Relaxed structures from a DFT study of a vacancy of B next to a vacancy of N in BN (F-43m)

They can include metastable forms, forms that only their symmetry keeps from distorting, and reference structures, such as a clean host or a free molecule. Many lattices were held, and may come from another functional. Learned potentials proposed many of the starting structures, and made any amorphous part.

A supercell with the defect (107 B and 107 N atoms, charge +2, net moment 2 μB), relaxed in HSE06:
214
Lattice="0 10.8294 0 -10.8294 0 0 0 0 10.8294" pbc="T T T"
B -3.608 0.005 0.005
B -9.048 1.809 0.002
B -5.411 1.804 0
B -1.802 1.802 0.006
B -7.218 3.612 0.001
B -3.611 3.611 0.001
B -0.005 3.608 0.005
B -9.024 5.403 0.004
B -5.409 5.409 0.005
B -1.805 5.411 0
B -7.186 7.186 0.027
B -3.612 7.218 0.001
B -5.403 9.024 0.004
B -1.81 9.047 0.002
B -8.826 8.826 0.21
N -6.325 0.896 0.896
N -2.707 0.902 0.902
N -8.118 2.71 0.9
N -4.514 2.706 0.901
N -0.902 2.707 0.902
N -9.926 4.512 0.903
N -6.315 4.51 0.903
N -2.706 4.513 0.901
N -8.117 6.311 0.909
N -4.51 6.315 0.903
N -0.896 6.325 0.896
N -9.923 8.137 0.888
N -6.311 8.117 0.909
N -2.71 8.118 0.9
N -8.136 9.923 0.889
N -4.512 9.926 0.903
N -9.866 0.969 0.969
N -0.97 9.865 0.97
B -9.048 0.002 1.809
B -5.411 0 1.804
B -1.802 0.007 1.802
B -7.221 1.805 1.805
B -3.608 1.805 1.804
B -0.006 1.802 1.802
B -9.024 3.609 1.809
B -5.411 3.607 1.806
B -1.804 3.608 1.804
B -7.21 5.403 1.815
B -3.607 5.411 1.806
B 0 5.411 1.804
B -9.003 7.187 1.84
B -5.403 7.21 1.815
B -1.805 7.22 1.805
B -7.187 9.003 1.84
B -3.609 9.024 1.809
B -0.002 9.047 1.809
N -8.118 0.9 2.709
N -4.514 0.901 2.705
N -0.902 0.902 2.707
N -9.925 2.715 2.714
N -6.317 2.706 2.705
N -2.706 2.706 2.706
N -8.12 4.512 2.71
N -4.511 4.511 2.707
N -0.901 4.513 2.705
N -9.925 6.317 2.709
N -6.315 6.315 2.711
N -2.706 6.317 2.705
N -8.117 8.117 2.715
N -4.512 8.12 2.71
N -0.9 8.118 2.71
N -9.927 9.927 2.708
N -6.317 9.925 2.709
N -2.715 9.925 2.715
B -7.218 0.002 3.612
B -3.611 0.001 3.611
B -0.005 0.005 3.608
B -9.024 1.809 3.609
B -5.411 1.807 3.606
B -1.805 1.805 3.607
B -7.216 3.61 3.609
B -3.608 3.608 3.608
B -0.001 3.611 3.611
B -9.021 5.41 3.616
B -5.411 5.411 3.612
B -1.807 5.411 3.606
B -7.212 7.212 3.622
B -3.61 7.216 3.609
B -0.002 7.218 3.612
B -9.027 9.027 3.615
B -5.41 9.021 3.616
B -1.809 9.024 3.609
N -9.926 0.903 4.512
N -6.315 0.903 4.51
N -2.706 0.901 4.513
N -8.12 2.71 4.512
N -4.511 2.707 4.51
N -0.901 2.706 4.513
N -9.926 4.514 4.514
N -6.317 4.513 4.513
N -2.707 4.511 4.51
N -8.123 6.319 4.517
N -4.513 6.317 4.513
N -0.903 6.315 4.51
N -9.928 8.123 4.513
N -6.319 8.123 4.517
N -2.71 8.12 4.511
N -8.123 9.928 4.513
N -4.514 9.926 4.514
N -0.903 9.926 4.512
B -9.024 0.005 5.403
B -5.409 0.005 5.409
B -1.805 0 5.411
B -7.21 1.815 5.403
B -3.607 1.807 5.411
B 0 1.804 5.411
B -9.021 3.616 5.41
B -5.411 3.613 5.41
B -1.806 3.607 5.411
B -7.218 5.417 5.416
B -3.613 5.411 5.41
B -0.005 5.409 5.409
B -9.026 7.222 5.414
B -5.416 7.218 5.416
B -1.815 7.21 5.403
B -7.222 9.026 5.414
B -3.616 9.021 5.41
B -0.005 9.024 5.403
N -8.117 0.909 6.311
N -4.51 0.903 6.315
N -0.896 0.896 6.324
N -9.925 2.709 6.316
N -6.315 2.712 6.314
N -2.706 2.706 6.316
N -8.123 4.518 6.319
N -4.513 4.513 6.316
N -0.903 4.51 6.315
N -9.93 6.318 6.318
N -6.322 6.322 6.322
N -2.712 6.315 6.314
N -8.13 8.13 6.327
N -4.518 8.123 6.319
N -0.909 8.117 6.311
N -9.928 9.928 6.315
N -6.319 9.93 6.318
N -2.709 9.925 6.316
B -7.186 0.028 7.186
B -3.612 0.002 7.218
B -9.003 1.84 7.187
B -5.403 1.815 7.21
B -1.805 1.805 7.22
B -7.212 3.622 7.212
B -3.61 3.61 7.215
B -0.002 3.612 7.218
B -9.026 5.414 7.221
B -5.417 5.417 7.217
B -1.815 5.403 7.21
B -7.224 7.224 7.223
B -3.622 7.212 7.212
B -0.028 7.186 7.186
B -9.036 9.036 7.204
B -5.414 9.026 7.221
B -1.841 9.003 7.187
B -10.822 10.822 7.206
N -9.923 0.889 8.136
N -6.311 0.909 8.117
N -2.71 0.9 8.118
N -8.117 2.715 8.117
N -4.512 2.71 8.12
N -0.9 2.71 8.118
N -9.928 4.513 8.122
N -6.319 4.518 8.122
N -2.71 4.512 8.12
N -8.13 6.327 8.13
N -4.518 6.319 8.122
N -0.909 6.311 8.117
N -9.934 8.139 8.139
N -6.327 8.13 8.13
N -2.715 8.117 8.117
N -8.139 9.934 8.139
N -4.513 9.928 8.122
N -0.889 9.923 8.136
B -8.826 0.21 8.826
B -0.21 8.826 8.826
B -5.403 0.005 9.024
B -1.809 0.002 9.047
B -7.187 1.84 9.003
B -3.609 1.809 9.024
B -0.002 1.809 9.047
B -9.027 3.615 9.027
B -5.41 3.616 9.02
B -1.809 3.609 9.024
B -7.222 5.414 9.026
B -3.616 5.41 9.02
B -0.005 5.403 9.024
B -9.036 7.204 9.036
B -5.414 7.222 9.026
B -1.841 7.187 9.002
B -7.204 9.036 9.036
B -3.615 9.027 9.027
N -8.137 0.889 9.923
N -4.512 0.903 9.926
N -0.969 0.969 9.865
N -9.927 2.708 9.927
N -6.317 2.709 9.925
N -2.715 2.715 9.925
N -8.123 4.513 9.927
N -4.514 4.514 9.926
N -0.903 4.512 9.926
N -9.928 6.315 9.928
N -6.318 6.319 9.929
N -2.709 6.317 9.925
N -8.139 8.139 9.934
N -4.513 8.123 9.927
N -0.889 8.136 9.923
N -6.315 9.928 9.928
N -2.708 9.927 9.927
B -10.822 7.206 10.822
B -7.206 10.822 10.822

A supercell with the defect (107 B and 107 N atoms, charge +2), relaxed in HSE06:
214
Lattice="0 10.8294 0 -10.8294 0 0 0 0 10.8294" pbc="T T T"
B -3.608 0.004 0.003
B -0.004 3.608 0.003
B -9.024 5.404 0.003
B -5.409 5.409 0.002
B -7.185 7.185 0.027
B -5.404 9.024 0.003
B -8.824 8.824 0.209
N -6.325 0.897 0.895
N -2.707 0.9 0.901
N -8.114 2.715 0.9
N -4.513 2.705 0.899
N -0.9 2.708 0.901
N -9.925 4.514 0.903
N -6.314 4.511 0.902
N -2.705 4.513 0.899
N -8.117 6.312 0.909
N -4.511 6.314 0.902
N -0.897 6.325 0.895
N -9.924 8.138 0.887
N -6.312 8.117 0.909
N -2.715 8.114 0.901
N -8.138 9.923 0.887
N -4.514 9.925 0.903
N -9.837 1 0.992
N -1.003 9.834 0.995
B -5.411 0.001 1.803
B -1.815 0.014 1.806
B -7.217 1.808 1.804
B -3.607 1.805 1.8
B -0.013 1.814 1.805
B -9.023 3.614 1.809
B -5.41 3.607 1.804
B -1.804 3.607 1.8
B -7.209 5.403 1.815
B -3.607 5.409 1.804
B 0 5.411 1.803
B -9.001 7.185 1.841
B -5.403 7.209 1.814
B -1.808 7.216 1.804
B -10.826 9.037 1.816
B -7.185 9.001 1.841
B -3.615 9.023 1.809
B -9.038 10.826 1.814
N -8.117 0.902 2.71
N -4.514 0.902 2.704
N -0.902 0.902 2.704
N -9.923 2.718 2.716
N -6.316 2.706 2.705
N -2.706 2.707 2.704
N -8.119 4.513 2.71
N -4.511 4.511 2.706
N -0.901 4.514 2.704
N -9.925 6.317 2.709
N -6.315 6.315 2.711
N -2.706 6.316 2.705
N -8.117 8.117 2.714
N -4.513 8.119 2.71
N -0.902 8.116 2.71
N -9.928 9.928 2.706
N -6.317 9.925 2.708
N -2.718 9.923 2.716
B -7.216 0.001 3.613
B -3.614 0.004 3.612
B -0.006 0.006 3.609
B -9.024 1.811 3.611
B -5.411 1.807 3.606
B -1.807 1.807 3.608
B -7.215 3.611 3.61
B -3.608 3.608 3.607
B -0.003 3.614 3.612
B -9.02 5.41 3.617
B -5.41 5.41 3.612
B -1.807 5.411 3.606
B -7.211 7.211 3.623
B -3.61 7.215 3.61
B -0.001 7.216 3.614
B -9.025 9.025 3.616
B -5.41 9.021 3.617
B -1.811 9.024 3.612
N -9.927 0.903 4.51
N -6.315 0.904 4.509
N -2.706 0.902 4.512
N -8.12 2.711 4.511
N -4.511 2.708 4.509
N -0.902 2.706 4.512
N -9.927 4.515 4.514
N -6.317 4.514 4.513
N -2.707 4.511 4.509
N -8.123 6.319 4.517
N -4.514 6.317 4.513
N -0.904 6.315 4.51
N -9.928 8.123 4.512
N -6.319 8.123 4.517
N -2.711 8.12 4.511
N -8.123 9.928 4.512
N -4.515 9.927 4.514
N -0.903 9.927 4.51
B -9.024 0.005 5.403
B -5.409 0.006 5.41
B -1.805 0.002 5.412
B -7.211 1.816 5.403
B -3.607 1.808 5.412
B -0.002 1.805 5.412
B -9.022 3.616 5.411
B -5.411 3.613 5.41
B -1.808 3.607 5.412
B -7.218 5.417 5.417
B -3.613 5.411 5.41
B -0.006 5.409 5.41
B -9.026 7.222 5.415
B -5.416 7.218 5.417
B -1.816 7.211 5.403
B -7.221 9.026 5.415
B -3.616 9.022 5.411
B -0.005 9.024 5.403
N -8.117 0.91 6.309
N -4.511 0.904 6.314
N -0.897 0.897 6.323
N -9.926 2.71 6.315
N -6.315 2.712 6.314
N -2.706 2.706 6.315
N -8.123 4.518 6.318
N -4.514 4.514 6.315
N -0.904 4.511 6.314
N -9.93 6.319 6.318
N -6.322 6.323 6.321
N -2.712 6.315 6.314
N -8.131 8.131 6.326
N -4.518 8.123 6.318
N -0.91 8.117 6.309
N -9.928 9.928 6.313
N -6.319 9.93 6.318
N -2.71 9.926 6.315
B -7.187 0.029 7.185
B -3.609 0.006 7.221
B -9.007 1.839 7.188
B -5.402 1.817 7.21
B -1.805 1.806 7.225
B -7.213 3.623 7.211
B -3.61 3.61 7.215
B -0.006 3.609 7.221
B -9.028 5.414 7.222
B -5.417 5.417 7.217
B -1.816 5.402 7.209
B -7.224 7.224 7.223
B -3.622 7.213 7.211
B -0.029 7.187 7.185
B -9.037 9.037 7.204
B -5.414 9.028 7.221
B -1.839 9.007 7.188
B -10.822 10.823 7.206
N -9.923 0.89 8.131
N -6.312 0.91 8.116
N -2.709 0.899 8.118
N -8.118 2.715 8.116
N -4.512 2.711 8.118
N -0.899 2.709 8.118
N -9.929 4.514 8.122
N -6.32 4.518 8.121
N -2.711 4.512 8.118
N -8.131 6.328 8.13
N -4.518 6.32 8.121
N -0.91 6.312 8.116
N -9.935 8.139 8.138
N -6.328 8.131 8.13
N -2.715 8.118 8.116
N -8.139 9.935 8.138
N -4.513 9.929 8.122
N -0.89 9.923 8.132
B -8.831 0.212 8.823
B -0.211 8.831 8.823
B -5.402 0.006 9.023
B -7.187 1.842 9
B -3.604 1.809 9.023
B -9.03 3.614 9.026
B -5.409 3.616 9.019
B -1.809 3.604 9.023
B -7.222 5.415 9.025
B -3.616 5.409 9.018
B -0.006 5.402 9.023
B -9.037 7.205 9.035
B -5.415 7.222 9.025
B -1.842 7.187 9
B -7.205 9.038 9.035
B -3.614 9.03 9.026
B -1.791 0.019 9.062
B -0.019 1.792 9.061
N -8.139 0.89 9.922
N -4.512 0.903 9.925
N -0.929 0.93 9.898
N -9.927 2.709 9.927
N -6.316 2.71 9.924
N -2.712 2.712 9.924
N -8.123 4.514 9.926
N -4.514 4.514 9.925
N -0.903 4.512 9.925
N -9.929 6.316 9.927
N -6.319 6.319 9.928
N -2.71 6.316 9.924
N -8.139 8.139 9.933
N -4.514 8.123 9.926
N -0.89 8.138 9.922
N -6.316 9.929 9.927
N -2.709 9.927 9.927
B -9.039 1.823 10.824
B -5.409 1.805 10.827
B -1.783 1.784 10.816
B -7.215 3.616 10.828
B -3.607 3.607 10.825
B -1.805 5.409 10.827
B -10.824 7.205 10.819
B -3.616 7.215 10.828
B -1.824 9.038 10.823
B -7.206 10.824 10.819
